Relaxed structures: In0.875Al0.125As/In0.125Al0.875As on InP(110)

Each layer is strained to the substrate's lattice, and an alloy is one quasirandom cell.

A superlattice of the two layers (Al32As64In32), relaxed in r2SCAN:
128
Lattice="8.3226 0 0 0 11.77 0 0 0 33.2937" pbc="T T T"
As 6.237 4.291 1
In 4.183 5.905 1.041
As 6.241 10.144 1.037
As 2.084 10.192 0.976
In 8.304 5.904 1.075
In 4.183 11.737 1.09
In 8.304 11.728 1.06
As 2.088 4.366 1.168
In 6.221 2.888 3.232
In 2.101 8.848 3.232
As 8.32 1.363 3.263
In 2.11 2.881 3.331
As 4.168 7.288 3.255
As 8.32 7.328 3.279
In 6.225 8.849 3.322
As 4.176 1.27 3.393
As 6.244 4.339 5.406
As 2.178 10.309 5.415
As 2.08 4.38 5.477
In 4.18 5.896 5.457
In 8.305 5.905 5.465
Al 4.18 11.704 5.477
In 8.301 11.713 5.458
As 6.142 10.231 5.575
As 4.158 1.308 7.525
As 0.003 1.406 7.61
In 2.108 2.904 7.618
In 6.216 2.896 7.58
As 4.262 7.375 7.617
As 8.222 7.402 7.618
In 2.095 8.828 7.582
Al 6.225 8.82 7.614
As 6.237 10.137 9.695
As 2.09 4.345 9.796
As 6.229 4.312 9.783
In 4.176 5.891 9.778
In 8.304 5.888 9.786
As 2.08 10.226 9.785
In 4.184 11.726 9.79
In 8.295 11.717 9.762
As 8.312 1.361 11.954
In 2.106 2.878 11.981
In 6.218 2.883 11.979
As 4.163 7.296 11.974
As 8.319 7.316 11.995
In 2.094 8.842 11.993
In 6.227 8.848 11.992
As 4.174 1.27 12.093
As 6.238 4.343 14.138
As 2.082 4.378 14.127
In 4.177 5.9 14.171
In 8.303 5.908 14.195
As 2.176 10.305 14.165
Al 4.18 11.707 14.19
In 8.296 11.717 14.151
As 6.14 10.216 14.257
As 4.159 1.28 16.274
As 0.001 1.457 16.269
In 2.127 2.94 16.296
In 6.195 2.936 16.332
In 2.112 8.816 16.327
Al 6.204 8.815 16.311
As 4.262 7.312 16.381
As 8.22 7.382 16.38
As 6.136 10.243 18.333
As 2.084 4.547 18.389
Al 4.175 5.918 18.405
Al 8.306 5.928 18.378
In 8.303 11.745 18.397
Al 4.174 11.758 18.37
As 6.236 4.518 18.454
As 2.181 10.319 18.477
As 4.167 1.545 20.326
Al 2.093 3.008 20.33
As 8.318 7.437 20.347
Al 6.227 8.825 20.341
As -0.001 1.629 20.441
Al 6.231 2.997 20.399
As 4.165 7.419 20.371
Al 2.095 8.831 20.412
As 2.088 4.579 22.228
Al 4.178 0.009 22.302
Al 8.306 0.019 22.319
Al 4.173 5.932 22.33
Al 8.309 5.942 22.324
As 6.244 10.337 22.304
As 6.23 4.503 22.364
As 2.078 10.369 22.363
As 8.217 1.529 24.244
As 4.266 1.445 24.316
In 2.098 2.975 24.305
Al 6.226 2.994 24.329
As 0.001 7.423 24.321
As 4.16 7.399 24.314
Al 2.097 8.839 24.323
Al 6.226 8.833 24.298
Al 4.18 0.006 26.326
As 6.241 4.481 26.325
Al 4.174 5.936 26.324
Al 8.31 5.94 26.32
As 6.141 10.25 26.322
As 2.184 10.277 26.326
As 2.082 4.561 26.403
In 8.31 11.76 26.352
As 4.162 1.541 28.295
Al 2.097 3.013 28.328
Al 6.23 3.003 28.326
As 4.172 7.41 28.311
As 8.315 7.441 28.29
Al 2.1 8.835 28.323
Al 6.226 8.826 28.321
As 0.005 1.63 28.412
As 2.086 4.581 30.23
Al 4.178 0.005 30.259
Al 8.309 0.011 30.279
As 6.237 4.503 30.304
Al 4.175 5.932 30.278
Al 8.311 5.938 30.259
As 6.245 10.348 30.276
As 2.08 10.374 30.279
As 4.263 1.481 32.225
As 8.218 1.483 32.229
Al 6.241 2.952 32.243
As 0.002 7.45 32.21
As 4.162 7.467 32.202
Al 2.08 8.84 32.233
In 2.078 2.942 32.281
Al 6.246 8.834 32.253
